Relaxed surfaces of Y3Ni3Ga8 (Immm)

Miller indices refer to the conventional cell with roughly a = 4.1 Å, b = 9.5 Å, c = 12.3 Å. A slab's termination, or an adsorbate's site, needn't be the most stable one. Unless it was free, the lattice is the bulk crystal's, which may come from another functional.

A (001) slab (16 Ga, 6 Ni and 6 Y atoms), relaxed in r2SCAN:
28
Lattice="4.123 0 0 0 9.6415 0 0 0 25.5216" pbc="T T F"
Y 0 0 7.75
Ga 0 3.552 7.969
Ga 0 6.089 7.969
Ga 2.062 2.08 8.27
Ga 2.062 7.562 8.27
Ni 2.062 0 9.665
Ni 0 2.033 9.834
Y 2.062 4.821 9.793
Ni 0 7.609 9.834
Ga 2.062 2.028 11.162
Ga 2.062 7.614 11.162
Ga 0 3.529 11.75
Ga 0 6.112 11.75
Y 0 0 11.906
Y 2.062 4.821 13.615
Ga 2.062 1.292 13.771
Ga 2.062 8.35 13.771
Ga 0 2.793 14.36
Ga 0 6.849 14.36
Y 0 0 15.728
Ni 2.062 2.788 15.688
Ni 2.062 6.853 15.688
Ni 0 4.821 15.857
Ga 0 2.741 17.252
Ga 0 6.901 17.252
Ga 2.062 1.269 17.553
Ga 2.062 8.373 17.553
Y 2.062 4.821 17.771

A (011) slab (16 Ga, 6 Ni and 6 Y atoms), relaxed in r2SCAN with the first 9 atoms held:
28
Lattice="4.123 0 0 2.0615 7.666 0 0 0 29.2398" pbc="T T F"
Ga 4.123 6.057 12.619
Ga 2.062 0.891 13.672
Y 4.123 3.206 13.883
Ga 2.062 5.521 14.093
Ga 4.123 0.355 15.147
Ni 2.062 1.448 16.056
Ga 2.062 3.896 16.103
Y 4.123 6.184 16.291
Ga 4.123 2.566 16.935
Ga 4.123 6.488 7.804
Ga 4.123 2.12 8.431
Y 2.062 4.381 8.71
Ni 2.062 7.299 8.763
Ga 2.062 0.94 9.364
Ni 4.123 6.15 10.183
Ga 4.123 3.851 10.85
Y 4.123 0.222 11.469
Ga 2.062 2.495 11.605
Ni 2.062 4.942 11.712
Ni 4.123 0.209 17.629
Ga 2.062 5.525 18.363
Y 2.062 1.895 19
Ga 4.123 4.189 19.2
Ni 4.123 6.664 19.157
Ga 4.123 0.067 20.191
Ga 4.123 2.571 21.288
Y 2.062 4.836 21.455
Ga 4.123 6.934 21.595

A (123) slab (40 Ga, 15 Ni and 15 Y atoms), relaxed in r2SCAN:
70
Lattice="7.9384 0 0 -3.7136 12.1312 0 0 0 26.5284" pbc="T T F"
Ga 0.379 8.162 7.669
Ga 0.519 10.664 7.842
Ga -3.652 12.041 7.879
Ga 2.952 4.24 8.182
Ni 5.778 0.379 8.328
Y -0.763 5.357 8.274
Y 3.162 9.332 8.326
Y 2.991 1.231 8.447
Ga -0.683 2.305 8.407
Ni 5.14 3.402 8.565
Ga -2.059 7.949 8.738
Ni 4.46 6.006 8.76
Ga 2.045 6.527 8.846
Ga -1.883 10.525 8.84
Ga 1.236 3.169 10.01
Ga 1.519 11.203 10.189
Ga 5.265 1.683 10.324
Ni -1.063 3.645 10.64
Ga 3.83 7.376 10.631
Y 0.32 8.485 10.737
Y 0.088 0.358 10.837
Ni -1.76 6.462 10.809
Ni -2.495 9.256 10.949
Y 4.034 4.375 10.958
Ga 0.531 5.503 10.957
Ga -0.913 11.131 11.302
Ga 2.814 1.603 11.448
Ga 3.1 9.69 11.473
Ga 6.317 2.277 12.571
Ga 2.323 6.33 12.609
Ga 6.339 4.883 12.756
Ni -0.038 6.774 13.089
Ga -3.015 10.512 13.079
Y 1.395 11.637 13.193
Y 1.129 3.521 13.264
Y 5.087 7.535 13.336
Ni -0.728 9.586 13.264
Ni 2.295 0.268 13.439
Ga 1.559 8.66 13.449
Ga 3.857 2.159 13.773
Ga -0.065 0.711 13.919
Ga 3.879 4.765 13.958
Ga -0.556 5.438 15.08
Ga 3.382 9.482 15.055
Ga -0.543 8.041 15.226
Ga 1.727 1.538 15.571
Y 6.162 2.666 15.57
Ni 1.039 9.917 15.58
Ni 4.018 0.58 15.719
Y 2.17 6.684 15.691
Y -1.776 10.688 15.791
Ni 3.32 3.396 15.889
Ga 2.652 11.796 15.897
Ga 4.93 5.358 16.204
Ga 4.963 7.969 16.34
Ga 1.022 3.872 16.518
Ga 0.212 0.514 17.682
Ga 0.427 8.647 17.689
Ni 5.736 1.035 17.768
Ga 0.603 11.224 17.79
Ni 5.056 3.64 17.963
Ga 2.941 4.737 18.122
Y -0.734 5.81 18.081
Ni 4.417 6.662 18.2
Y 3.32 9.841 18.203
Y 3.02 1.684 18.255
Ga -0.694 2.801 18.346
Ga 2.196 7.131 18.65
Ga -1.975 8.508 18.687
Ga -1.836 11.01 18.86
